Relaxed structures: amorphous Zn65Hf30Ga5 oxide

A learned potential made each cell by melting and quenching, and DFT then relaxed it at 0 K.

A cell of the glass, with its volume free (Ga2Hf13O57Zn28), relaxed in r2SCAN+rVV10:
100
Lattice="10.7838 0 0 0 10.7838 0 0 0 10.7838" pbc="T T T"
O 1.769 8.471 0.057
O 0.326 4.031 0.194
O 4.33 8.089 0.246
O 4.019 10.696 0.53
Zn 10.642 8.59 0.578
O 5.702 2.83 0.722
O 9.167 1.995 0.841
O 1.127 0.736 0.85
O 9.9 6.82 0.876
O 7.366 10.387 0.909
Zn 7.973 6.691 1.094
Hf 5.483 9.512 1.303
Zn 3.084 1.214 1.4
Hf 7.519 3.202 1.405
Ga 0.171 5.459 1.418
Hf 0.243 2.487 1.505
Zn 2.755 7.647 1.647
O 1.913 5.931 1.79
O 7.411 5.088 2.015
O 2.426 2.851 2.065
Zn 3.238 4.59 2.095
O 7.133 8.228 2.194
O 10.059 9.439 2.285
Ga 8.288 9.765 2.404
O 10.266 4.122 2.586
O 4.443 8.263 2.613
Zn 0.862 10.427 2.733
O 2.705 0.376 3.248
O 5.394 10.553 3.2
O 4.565 5.305 3.262
O 1.907 8.657 3.278
O 0.279 1.593 3.419
O 7.308 2.51 3.357
Zn 6.316 4.653 3.571
Zn 6.062 7.594 3.714
O 8.201 0.102 3.996
Zn 9.197 1.918 3.992
Hf 3.666 9.497 4.023
Hf 2.434 2.179 4.23
O 1.99 4.089 4.42
Zn 0.098 4.46 4.387
Hf 6.251 1.101 4.555
O 4.418 2.083 4.716
Zn 3.284 5.573 4.672
Zn 0.944 7.773 4.69
O 10.466 6.273 4.822
O 7.654 8.175 4.945
Zn 9.011 9.548 5.131
O 7.173 5.187 5.186
Zn 8.624 6.561 5.172
O 4.851 7.993 5.197
O 9.721 3.117 5.476
O 10.605 8.937 5.848
O 2.808 9.572 5.798
O 2.192 6.646 5.919
O 1.853 1.691 6.091
O 6.833 2.443 6.062
O 6.021 10.674 6.166
O 4.246 4.824 6.272
Zn 6.39 8.81 6.348
Zn 4.989 3.077 6.411
Zn 5.836 5.837 6.536
Zn 3.452 7.947 6.632
Hf 8.095 3.917 6.725
Zn 0.145 6.09 6.843
Zn 2.285 0.05 7.038
Hf 0.119 2.342 7.046
O 8.944 5.808 7.089
O 0.889 4.292 7.275
Zn 2.699 5.161 7.332
O 10.341 0.475 7.373
O 6.246 7.333 7.616
Hf 10.456 9.266 7.839
O 6.614 4.503 7.921
O 8.417 9 7.885
Zn 5.726 0.702 7.96
O 9.295 3.023 8.092
Zn 8.23 7.006 8.347
O 0.293 7.385 8.305
O 3.835 0.211 8.37
O 4.755 2.65 8.362
O 3.668 7.917 8.529
Zn 3.069 1.985 8.746
O 1.531 9.945 8.663
O 1.229 2.112 8.944
O 7.363 0.877 9.024
O 2.547 5.309 9.226
Zn 1.007 4.161 9.27
Zn 1.814 7.026 9.48
Hf 5.474 7.324 9.521
Zn 8.64 2.222 9.67
Hf 5.834 3.828 9.707
Hf 3.317 9.534 9.747
O 5.742 9.476 9.686
Hf 7.77 9.855 9.697
Zn 0.515 0.437 9.84
O 9.85 9.838 9.957
O 7.495 7.549 10.108
O 7.748 3.873 10.272
O 5.203 5.544 10.273

A cell of the glass, with its volume free (Ga2Hf13O57Zn28), relaxed in r2SCAN+rVV10:
100
Lattice="10.7736 0 0 0 10.7736 0 0 0 10.7736" pbc="T T T"
O 2.284 7.768 0.002
Hf 5.629 5.098 0.13
O 9.535 7.854 0.186
O 7.659 5.939 0.336
Hf 5.745 10.161 0.336
O 3.554 4.919 0.435
Hf 9.291 9.913 0.489
O 3.515 10.629 0.51
Zn 1.833 6.009 0.676
Zn 10.678 3.677 0.841
O 6.627 3.471 0.951
O 4.78 8.467 1.128
Zn 7.93 7.611 1.416
Zn 2.755 9.055 1.448
O 7.439 9.495 1.648
O 1.655 1.085 1.724
O 5.554 0.699 1.946
Zn 8.15 4.853 1.881
O 5.46 5.669 2.143
Zn 3.599 1.092 2.186
O 9.9 4.23 2.437
O 9.952 10.384 2.418
Zn 3.697 4.819 2.569
O 1.835 5.433 2.579
O 8.081 1.745 2.706
Hf 6.17 2.457 2.719
Zn 4.94 7.544 2.712
O 4.137 2.962 3.048
O 8.446 6.708 3.095
Zn 8.017 10.665 3.107
O 1.839 9.019 3.175
Hf 0.779 0.384 3.362
O 7.285 4.025 3.56
Zn 1.92 7.096 3.762
O 0.279 2.288 3.853
Zn 1.172 4.13 3.919
Zn 6.595 5.764 3.938
Hf 9.128 2.95 3.995
O 2.957 0.642 4.074
O 3.782 6.789 4.14
Zn 9.912 6.126 4.191
O 6.13 7.744 4.199
Zn 8.003 8.079 4.544
O 5.861 1.905 4.722
O 7.921 9.949 4.818
Zn 2.547 9.682 4.95
Hf 3.918 2.1 5.127
O 0.879 6.073 5.062
O 2.497 3.594 5.23
O 9.272 4.555 5.236
O 8.735 1.783 5.536
O 0.775 10.672 5.462
Hf 4.845 7.356 5.81
O 9.153 7.21 5.891
O 6.398 5.859 5.987
Zn 7.051 2.42 6.211
O 3.452 8.76 6.255
Zn 9.913 0.577 6.398
Ga 7.08 10.147 6.4
O 4.542 3.303 6.828
Ga 2.987 4.464 6.77
Hf 8.249 5.39 6.76
O 3.677 0.901 6.855
Zn 0.377 6.442 6.855
O 6.173 8.616 6.871
O 3.909 6.008 7.038
Zn 1.696 0.71 7.152
O 6.446 0.852 7.336
O 8.732 10.14 7.435
O 7.294 3.804 7.512
Zn 9.216 8.319 7.537
O 0.151 1.799 7.674
Zn 5.552 4.979 7.764
Zn 3.806 9.819 7.827
O 10.007 5.093 7.875
O 1.894 4.211 8.215
Hf 4.955 1.955 8.437
O 8.066 6.776 8.368
O 10.768 7.509 8.429
O 2.034 10.256 8.667
Hf 0.056 3.439 8.751
Zn 6.545 8.073 8.789
Zn 7.742 0.296 8.916
O 4.891 9.331 9.308
O 3.26 1.85 9.416
O 5.187 3.787 9.356
Zn 1.1 8.67 9.447
O 5.452 6.518 9.463
Hf 9.412 6.149 9.828
Zn 2.906 3.736 9.864
O 6.109 1.153 9.952
O 9.171 3.828 10.031
O 7.444 9.406 9.973
Zn 4.068 7.713 10.091
Hf 1.872 0.714 10.446
O 8.879 0.907 10.408
O 0.987 2.63 10.415
O 0.385 5.3 10.447
Zn 7.798 2.488 10.547
O 0.422 10.075 10.667

A cell of the glass, with its volume free (Ga2Hf13O57Zn28), relaxed in r2SCAN+rVV10:
100
Lattice="10.6377 0 0 0 10.6377 0 0 0 10.6377" pbc="T T T"
O 7.555 1.768 0.159
O 2.462 2.197 0.23
Zn 9.188 2.896 0.219
O 4.921 10.259 0.29
O 5.336 3.999 0.402
Zn 3.803 6.102 0.548
O 2.679 7.64 0.768
Hf 1.287 3.926 0.916
Hf 6.653 5.586 0.937
Zn 0.18 10.058 0.939
Hf 3.141 0.32 1.177
O 10.387 8.211 1.224
O 7.743 9.68 1.302
O 8.005 4.046 1.368
O 0.052 5.492 1.47
Zn 8.486 7.96 1.611
O 10.488 2.856 1.853
Zn 4.453 3.503 1.99
Zn 1.2 7.166 1.97
Zn 5.821 9.838 1.976
O 4.961 6.11 2.124
Zn 7.246 2.33 2.182
O 1.336 0.338 2.349
O 4.173 1.613 2.268
O 2.633 4.065 2.348
O 7.879 6.335 2.549
O 3.665 9.596 2.734
O 6.557 0.693 3.025
Hf 9.209 4.678 2.985
Zn 10.557 1.569 3.345
O 6.139 8.419 3.308
Hf 4.219 7.687 3.352
O 5.82 3.273 3.525
O 2.297 6.933 3.529
Zn 8.003 10.157 3.486
O 8.62 2.814 3.703
Ga 5.115 1.47 3.999
Zn 2.368 3.143 3.997
Zn 2.37 10.461 3.975
O 0.223 4.813 4.141
O 9.673 0.132 4.179
O 8.63 8.452 4.271
Hf 7.263 7.035 4.515
Zn 4.865 4.601 4.567
O 5.281 6.433 4.633
O 8.095 5.155 4.726
O 3.387 1.501 4.759
O 0.919 2.295 5.006
Hf 1.583 5.952 5.133
O 3.06 4.568 5.205
Ga 10.156 9.294 5.169
Hf 7.347 3.112 5.347
O 3.854 8.472 5.35
O 0.292 7.58 5.427
O 6.181 1.431 5.591
O 1.418 10.141 5.636
Zn 10.333 3.605 5.711
O 5.944 4.175 6.176
Zn 4.832 7.119 6.403
Hf 2.141 1.578 6.538
O 6.776 7.638 6.558
O 8.778 3.1 6.738
O 0.307 5.138 6.822
O 2.248 6.855 6.911
Hf 2.699 9.04 6.891
O 9.362 9.135 6.921
Zn 7.436 9.357 7.223
O 3.535 0.237 7.253
Zn 4.433 4.04 7.31
Zn 5.389 1.019 7.359
Hf 10.572 7.207 7.431
O 2.595 3.232 7.655
O 0.646 1.243 7.787
O 4.917 5.923 7.903
O 8.773 6.457 7.901
Zn 8.733 4.512 7.959
O 0.993 8.867 8.115
Zn 10.266 10.324 8.134
O 7.047 0.381 8.166
O 5.06 2.555 8.542
Zn 1.164 4.441 8.451
Zn 3.124 6.354 8.628
Hf 6.849 6.669 8.64
O 3.622 8.34 8.627
O 0.696 6.463 9.209
O 6.953 8.672 9.16
O 7.287 4.695 9.252
Zn 1.143 1.48 9.592
Zn 6.493 2.992 9.701
Zn 3.741 3.177 9.764
O 0.098 3.381 9.792
Zn 1.906 8.462 9.846
Zn 5.02 8.684 9.871
O 2.686 4.874 10.046
O 9.615 10.583 9.974
Hf 7.651 10.483 10.063
O 5.516 6.778 10.296
O 1.773 10.359 10.373
Zn 9.985 6.547 10.537
O 8.081 6.734 10.592

A cell of the glass, with its volume free (Ga2Hf13O57Zn28), relaxed in r2SCAN+rVV10:
100
Lattice="10.5373 0 0 0 10.5373 0 0 0 10.5373" pbc="T T T"
O 6.579 1.902 0.239
Zn 6.08 3.837 0.25
Zn 9.48 9.361 0.332
O 0.053 5.644 0.41
Zn 6.687 8.626 0.453
O 3.954 3.806 0.574
Zn 3.819 8.713 0.716
Zn 0.344 3.74 0.791
Zn 1.567 0.742 1.046
Zn 8.389 2.075 1.081
Hf 1.364 7.145 1.11
O 3.606 1.057 1.164
Hf 8.691 6.408 1.165
O 3.406 6.811 1.215
O 8.278 10.519 1.519
O 10.107 7.995 1.699
O 5.369 9.392 1.691
Zn 6.327 0.563 1.758
O 2.154 9.069 1.88
O 6.028 3.893 2.214
O 7.244 7.413 2.156
Hf 4.189 2.802 2.343
O 0.431 3.374 2.634
O 0.407 0.437 2.658
O 8.79 5.085 2.717
Zn 3.336 10.465 2.874
O 8.279 2.24 3.002
O 1.281 6.257 3.026
Zn 3.335 6.112 3.079
O 5.593 1.52 3.268
Zn 5.622 8.374 3.316
Zn 0.593 8.937 3.274
Hf 9.137 0.464 3.386
O 3.609 4.309 3.448
O 2.896 1.703 3.633
Hf 7.285 3.926 3.728
Hf 0.047 4.865 3.878
Zn 8.141 7.223 3.878
Zn 1.077 2.071 3.997
O 9.088 9.145 4.111
O 4.317 7.203 4.296
O 4.422 9.909 4.378
O 6.725 5.682 4.505
O 9.589 6.45 4.952
O 6.737 8.269 4.979
O 9.02 3.851 5.143
O 1.367 8.913 5.084
Hf 5.428 0.954 5.219
O 10.082 1.231 5.18
Zn 3.238 3.817 5.225
O 1.303 3.897 5.155
Zn 3.255 8.627 5.289
O 6.64 2.88 5.519
O 7.462 0.437 5.552
Ga 8.095 9.204 5.836
Hf 5.632 6.675 5.864
Zn 0.252 7.539 6.006
O 4.239 2.386 6.101
Zn 0.297 10.251 6.244
Hf 8.541 2.197 6.349
Zn 8.655 5.416 6.33
O 4.274 5.08 6.44
O 9.564 8.848 6.841
O 4.836 0.006 6.996
Zn 0.915 4.229 7.011
O 6.788 5.343 7.046
O 3.938 7.777 6.984
O 1.084 6.178 7.105
Zn 3.182 1.308 7.402
Hf 5.517 3.623 7.378
O 6.585 7.873 7.448
O 9.895 3.227 7.587
Zn 2.98 6.168 7.574
O 1.491 0.286 7.672
O 9.091 0.875 7.963
O 1.877 2.833 7.969
O 7.26 2.756 8.029
O 8.992 5.817 8.242
Hf 5.045 9.017 8.266
Hf 0.263 1.713 8.815
O 4.374 2.371 8.755
Zn 0.181 6.416 8.876
Hf 7.03 6.413 8.869
Zn 8.631 3.976 9.026
Zn 7.465 1.024 9.061
O 5.56 4.852 9.104
Zn 1.629 9.494 9.083
O 2.638 5.242 9.227
Ga 2.915 3.402 9.549
O 3.546 9.639 9.547
O 6.268 10.135 9.501
O 1.166 7.805 9.744
O 5.418 7.451 9.796
Zn 4.711 0.917 10.075
O 8.266 7.796 10.118
O 0.284 0.043 10.174
O 9.486 2.716 10.244
Zn 4.197 5.791 10.311
O 1.525 2.44 10.441
O 7.689 5.136 10.486

A cell of the glass, with its volume free (Ga2Hf13O57Zn28), relaxed in r2SCAN+rVV10:
100
Lattice="10.6385 0 0 0 10.6385 0 0 0 10.6385" pbc="T T T"
O 8.81 4.585 0.144
Hf 7.826 8.274 0.307
Zn 7.413 0.731 0.413
Zn 4.536 2.406 0.465
Zn 10.298 3.524 0.464
O 5.502 0.724 0.574
O 8.868 9.952 0.743
O 3.665 9.563 0.87
O 1.182 7.803 0.989
O 2.888 1.876 1.232
O 5.711 3.821 1.208
O 2.842 4.703 1.429
O 0.752 0.309 1.45
Zn 7.851 5.533 1.518
O 6.382 9.029 1.547
O 8.737 7.298 1.816
O 8.155 1.623 1.947
Zn 1.802 6.344 1.95
Zn 1.908 9.405 1.855
O 0.06 2.805 2.219
Zn 1.961 3.099 2.399
Hf 4.915 10.22 2.376
Hf 9.737 0.575 2.505
Hf 4.58 5.127 2.492
Zn 6.761 2.745 2.598
O 6.241 6.233 2.641
O 7.979 4.28 3.11
O 0.265 5.921 3.157
O 3.344 6.542 3.203
Zn 7.039 8.325 3.207
Zn 9.903 4.127 3.343
O 5.504 1.355 3.359
O 3.139 10.326 3.434
Hf 9.896 7.73 3.503
O 0.701 9.059 3.468
O 8.739 9.613 3.557
O 4.787 3.903 3.963
Zn 3.54 1.471 4.061
O 5.381 9.003 4.069
Ga 7.094 5.496 4.241
O 10.121 1.202 4.442
O 2.187 2.79 4.372
O 8.057 7.137 4.451
Zn 4.231 7.37 4.636
Zn 1.868 9.587 4.858
Zn 1.044 5.832 5.007
O 10.627 4.102 5.183
Zn 5.874 2.022 5.27
Zn 8.826 10.599 5.274
Zn 3.431 4.106 5.415
O 5.716 6.173 5.419
O 10.419 7.288 5.483
Hf 0.753 2.099 5.794
O 7.652 4.421 5.766
Zn 4.564 9.824 5.771
Zn 6.959 7.784 5.886
O 3.125 8.432 5.893
O 7.295 0.981 6.022
O 4.174 1.069 5.958
O 2.624 5.725 6.042
O 1.383 0.242 6.279
Ga 9.312 4.218 6.484
O 5.045 3.461 6.592
O 5.919 8.963 6.892
O 8.789 9.377 6.906
O 2.168 2.974 7.149
Hf 6.203 5.014 7.136
O 9.898 2.586 7.191
Hf 9.699 7.589 7.321
O 7.678 6.702 7.476
Hf 2.942 7.055 7.599
Hf 7.062 10.477 7.635
Hf 3.957 2.145 7.804
O 10.04 5.406 7.752
Zn 1.849 9.889 7.847
O 0.99 7.955 7.875
O 4.819 6.24 8.008
Zn 1.089 4.336 8.233
O 5.381 0.756 8.31
O 7.374 3.996 8.504
Zn 6.105 7.516 8.626
O 3.489 8.805 8.605
Zn 8.777 2.571 8.837
O 2.182 5.827 8.972
O 7.989 0.785 9.139
O 3.043 0.912 9.216
Zn 8.664 5.742 9.27
O 4.491 3.469 9.369
O 9.309 7.795 9.445
O 6.446 9.201 9.487
O 0.855 10.15 9.489
Zn 9.669 10.545 9.693
Hf 4.509 10.09 9.762
Zn 0.709 8.086 9.879
O 1.362 3.376 9.973
O 10.085 1.813 10.13
Zn 6.301 4.44 10.103
Zn 2.962 4.526 10.134
O 6.875 6.435 10.277
Hf 1.446 1.331 10.485

A cell of the glass, with its volume free (Ga2Hf13O57Zn28), relaxed in r2SCAN+rVV10:
100
Lattice="10.7384 0 0 0 10.7384 0 0 0 10.7384" pbc="T T T"
Hf 0.302 4.383 0.55
Zn 2.423 7.163 0.618
O 4.018 2.314 0.747
O 5.856 4.749 0.7
O 7.793 2.198 0.841
O 0.566 8.74 0.871
O 5.492 10.633 1.13
O 8.55 7.725 1.22
Zn 10.332 7.135 1.32
Zn 7.403 0.256 1.397
O 9.08 4.763 1.445
O 3.293 8.866 1.407
O 5.881 7.943 1.466
O 9.705 0.076 1.724
O 3.466 5.793 1.772
O 0.426 2.799 1.876
Hf 7.185 3.894 1.913
Zn 9.425 2.019 1.992
Zn 5.303 6.208 2.006
Zn 1.649 9.831 1.986
O 0.598 5.68 2.398
Ga 4.233 2.141 2.642
Hf 4.862 9.448 2.774
Zn 7.612 7.6 2.941
O 2.032 0.628 3.033
O 5.902 2.856 3.029
O 7.023 5.644 3.166
O 2.99 3.402 3.298
Zn 2.413 5.341 3.297
O 7.661 0.224 3.366
O 8.603 3.232 3.426
Hf 9.582 5.157 3.449
O 4.661 0.591 3.677
Hf 1.307 2.423 3.678
O 9.459 7.175 3.76
O 6.254 8.596 3.943
Hf 9.544 10.398 3.855
O 0.65 9.402 3.975
O 3.393 8.933 4.142
Zn 6.409 1.433 4.343
Zn 0.535 7.528 4.274
O 10.235 1.395 4.431
O 0.277 4.047 4.493
O 1.95 6.447 4.926
Hf 2.216 10.413 5.043
Zn 6.892 5.602 5.172
O 2.163 1.663 5.407
O 8.753 4.885 5.397
Hf 9.12 2.907 5.469
Zn 3.478 7.617 5.491
Zn 7.154 9.11 5.533
O 8.97 9.764 5.645
O 7.361 2.064 5.954
O 5.726 4.516 6.174
Zn 0.946 4.996 6.163
O 7.342 7.225 6.165
O 3.389 9.95 6.684
O 0.927 10.239 6.688
O 4.643 1.87 6.831
O 2.58 4.28 6.81
Ga 2.91 2.503 6.881
O 10.433 3.137 6.949
O 4.451 7.062 6.978
Zn 4.203 5.156 7.198
Zn 8.786 6.744 7.249
O 6.565 9.774 7.29
Zn 9.879 9.863 7.297
Zn 4.973 0.074 7.448
Hf 6.198 3.082 7.469
O 10.564 6.081 7.483
Zn 6.248 7.756 7.716
O 7.899 3.811 8.238
Zn 9.67 4.505 8.225
O 2.02 1.727 8.32
Hf 2.152 10.321 8.343
Zn 0.112 2.01 8.452
Zn 7.604 10.706 8.605
Zn 3.738 7.56 8.69
O 4.771 3.931 8.799
O 9.44 0.714 8.889
O 7.769 7.022 8.943
Zn 0.529 7.259 8.918
O 10.088 8.827 8.912
O 6.525 1.557 9.021
O 2.088 8.44 8.958
O 3.942 0.078 9.296
O 5.404 8.312 9.488
Zn 8.263 2.5 9.693
O 10.12 3.382 9.813
O 3.428 6.194 9.931
O 1.14 0.277 10.204
Zn 5.238 1.264 10.391
Zn 2.284 1.836 10.448
O 7.916 9.9 10.437
Hf 7.181 8.018 10.537
O 2.078 3.761 10.582
Hf 4.005 4.455 10.566
O 0.615 6.247 10.556
Zn 4.349 9.444 10.635
Hf 10.135 10.042 10.55
